Relaxed structures: I41/amd TiO2(112) on R-3m NaInS2(10-14)

2 cells of TiO2(112) on 2 of NaInS2(10-14), with [1-31] along [1-210]; the film is strained by +3.6% and −0.6% in the plane and −1.7% along its normal. The learned potential PET-MAD placed the film on the substrate, for up to three pairs of terminations. DFT then relaxed up to 6 Å on each side of the interface, with the rest of the substrate held and the rest of the film rigid, and the same atoms of each slab alone.

The interface (14 In, 14 Na, 64 O, 28 S and 32 Ti atoms), relaxed in r2SCAN+rVV10:
152
Lattice="7.6152 0 0 0 7.9018 0 0 0 50.4" pbc="T T F"
S 1.908 6.941 7
S 5.716 6.941 7
Na 0.003 4.764 7.16
Na 3.811 4.764 7.16
S 1.902 2.556 7.298
S 5.71 2.556 7.298
In 0.003 0.693 7.435
In 3.81 0.693 7.435
In 1.904 2.686 9.948
In 5.712 2.686 9.948
Na 1.904 6.601 9.909
Na 5.712 6.601 9.909
S 0 0.837 9.971
S 3.808 0.837 9.971
S 0 4.488 10.04
S 3.808 4.488 10.04
S 1.904 2.686 12.607
S 5.711 2.686 12.607
Na 0 0.563 12.706
Na 3.808 0.563 12.706
In 0 4.514 12.706
In 3.808 4.514 12.706
S 1.904 6.342 12.805
S 5.711 6.342 12.805
S 0 4.521 15.347
S 3.808 4.521 15.347
Na 1.904 2.398 15.446
Na 5.711 2.398 15.446
In 1.904 6.348 15.446
In 5.711 6.348 15.446
S 0 0.275 15.544
S 3.808 0.275 15.544
S 1.904 6.355 18.087
S 5.711 6.355 18.087
In 0 0.281 18.186
In 3.808 0.281 18.186
Na 0 4.232 18.186
Na 3.808 4.232 18.186
S 1.904 2.109 18.284
S 5.711 2.109 18.284
S 0.013 0.286 20.811
S 3.792 0.294 20.815
In 1.898 2.125 20.933
In 5.717 2.12 20.9
S 0.012 3.984 20.996
S 3.799 3.96 21.026
Na 1.912 6.069 20.998
Na 5.71 6.076 20.982
S 5.733 2.088 23.454
S 1.839 2.125 23.605
In 7.611 3.938 23.608
Na 3.836 7.851 23.577
Na 7.596 7.895 23.631
In 3.823 3.922 23.653
S 5.666 5.772 23.973
S 1.946 5.616 24.062
O 3.068 0.114 25.634
O 4.011 3.089 25.686
O 6.957 3.888 25.724
O 0.085 7.184 25.747
Ti 6.715 5.803 26.422
Ti 2.983 1.741 26.519
Ti 1.81 6.947 26.476
Ti 5.664 3.031 26.655
O 0.63 5.463 27.393
O 1.619 0.571 27.524
O 4.445 1.525 27.52
O 5.408 4.554 27.535
O 1.976 3.016 27.693
O 3.005 5.952 27.733
O 5.778 6.961 27.696
O 6.832 1.954 27.782
Ti 5.679 0.687 28.746
Ti 1.806 4.69 28.674
Ti 0.877 1.829 28.773
Ti 4.605 5.777 28.803
O 7.288 0.448 29.677
O 0.595 3.497 29.701
O 3.458 4.416 29.652
O 4.404 7.428 29.721
O 2.03 1.052 30.13
O 4.927 1.952 30.092
O 5.823 4.996 30.132
O 1.095 5.92 30.059
Ti 4.642 3.655 31.012
Ti 0.835 7.606 31.012
Ti 3.703 0.769 31.056
Ti 7.511 4.72 31.056
O 3.447 2.465 32.007
O 6.303 3.419 31.975
O 7.255 6.416 32.007
O 2.495 7.37 31.975
O 0.102 0.942 32.36
O 1.059 3.934 32.393
O 3.909 4.893 32.36
O 4.867 7.885 32.393
Ti 7.461 2.629 33.306
Ti 3.654 6.58 33.306
Ti 2.715 3.695 33.35
Ti 6.522 7.645 33.35
O 6.266 1.44 34.301
O 1.507 2.393 34.27
O 2.459 5.391 34.301
O 5.314 6.344 34.27
O 3.879 2.908 34.687
O 6.728 3.867 34.654
O 0.071 6.859 34.687
O 2.921 7.818 34.654
Ti 2.665 1.603 35.601
Ti 5.534 2.669 35.645
Ti 6.473 5.554 35.601
Ti 1.726 6.62 35.645
O 1.47 0.414 36.596
O 4.326 1.367 36.564
O 5.278 4.365 36.596
O 0.518 5.318 36.564
O 1.932 2.841 36.949
O 5.74 6.792 36.949
O 6.698 1.882 36.982
O 2.89 5.833 36.982
Ti 5.484 0.578 37.895
Ti 0.738 1.643 37.939
Ti 1.677 4.529 37.895
Ti 4.545 5.594 37.939
O 7.178 0.317 38.835
O 3.37 4.268 38.835
O 0.474 3.36 38.875
O 4.281 7.31 38.875
O 4.801 1.836 39.229
O 0.993 5.787 39.229
O 1.93 0.902 39.264
O 5.737 4.853 39.264
Ti 3.528 0.695 40.219
Ti 4.591 3.468 40.166
Ti 7.335 4.646 40.219
Ti 0.784 7.419 40.166
O 3.381 2.364 41.221
O 6.233 3.316 41.191
O 7.189 6.315 41.221
O 2.425 7.267 41.191
O 0.122 0.834 41.425
O 3.93 4.785 41.425
O 0.98 3.929 41.468
O 4.788 7.88 41.468
Ti 7.495 2.308 42.391
Ti 3.688 6.259 42.391
Ti 2.428 3.671 42.451
Ti 6.235 7.622 42.451
O 6.356 1.331 43.412
O 1.462 2.458 43.395
O 2.548 5.282 43.412
O 5.269 6.409 43.395

The strained slab of I41/amd TiO2(112) alone (64 O and 32 Ti atoms), relaxed in r2SCAN+rVV10:
96
Lattice="7.6152 0 0 0 7.9018 0 0 0 32" pbc="T T F"
O 2.862 0.059 7.066
O 3.962 2.858 7.071
O 6.669 4.01 7.066
O 0.155 6.809 7.071
Ti 2.97 1.673 8.016
Ti 6.777 5.625 8.016
Ti 5.539 3.017 8.069
Ti 1.732 6.968 8.069
O 4.393 1.415 9.033
O 0.585 5.366 9.033
O 1.476 0.526 9.053
O 5.283 4.477 9.054
O 2.002 2.969 9.236
O 5.809 6.92 9.236
O 6.784 1.991 9.268
O 2.976 5.942 9.268
Ti 5.673 0.695 10.25
Ti 1.865 4.646 10.25
Ti 0.824 1.849 10.309
Ti 4.631 5.8 10.309
O 7.275 0.472 11.209
O 0.6 3.481 11.246
O 3.467 4.423 11.209
O 4.408 7.432 11.246
O 2.03 1.051 11.636
O 4.924 1.963 11.601
O 5.837 5.002 11.636
O 1.117 5.914 11.601
Ti 4.653 3.67 12.535
Ti 0.846 7.621 12.535
Ti 3.714 0.784 12.58
Ti 7.522 4.735 12.58
O 3.458 2.48 13.53
O 6.314 3.433 13.499
O 7.266 6.431 13.53
O 2.506 7.385 13.499
O 0.113 0.957 13.883
O 1.07 3.949 13.917
O 3.92 4.907 13.883
O 4.878 7.899 13.917
Ti 7.472 2.644 14.83
Ti 3.665 6.595 14.83
Ti 2.726 3.709 14.874
Ti 6.533 7.66 14.874
O 6.277 1.454 15.825
O 1.518 2.408 15.793
O 2.47 5.405 15.825
O 5.325 6.359 15.793
O 3.889 2.923 16.211
O 6.739 3.882 16.178
O 0.082 6.874 16.211
O 2.932 7.833 16.178
Ti 2.676 1.618 17.124
Ti 6.484 5.569 17.124
Ti 5.545 2.684 17.169
Ti 1.737 6.635 17.169
O 1.481 0.429 18.119
O 4.337 1.382 18.088
O 5.289 4.38 18.119
O 0.529 5.333 18.088
O 6.708 1.897 18.506
O 1.943 2.856 18.472
O 2.901 5.848 18.506
O 5.751 6.807 18.472
Ti 5.495 0.592 19.419
Ti 1.688 4.543 19.419
Ti 0.749 1.658 19.463
Ti 4.556 5.609 19.463
O 7.189 0.332 20.358
O 0.484 3.374 20.399
O 3.381 4.283 20.358
O 4.292 7.325 20.399
O 1.941 0.917 20.788
O 4.812 1.85 20.753
O 5.748 4.868 20.788
O 1.004 5.801 20.753
Ti 3.538 0.709 21.742
Ti 4.602 3.483 21.689
Ti 7.346 4.66 21.742
Ti 0.794 7.434 21.689
O 3.392 2.379 22.745
O 6.244 3.331 22.715
O 7.2 6.33 22.745
O 2.436 7.282 22.715
O 0.133 0.849 22.948
O 3.941 4.8 22.948
O 0.991 3.944 22.991
O 4.799 7.895 22.991
Ti 7.506 2.323 23.914
Ti 3.699 6.274 23.914
Ti 2.439 3.686 23.974
Ti 6.246 7.636 23.974
O 6.367 1.346 24.936
O 1.473 2.473 24.919
O 2.559 5.297 24.936
O 5.28 6.423 24.919
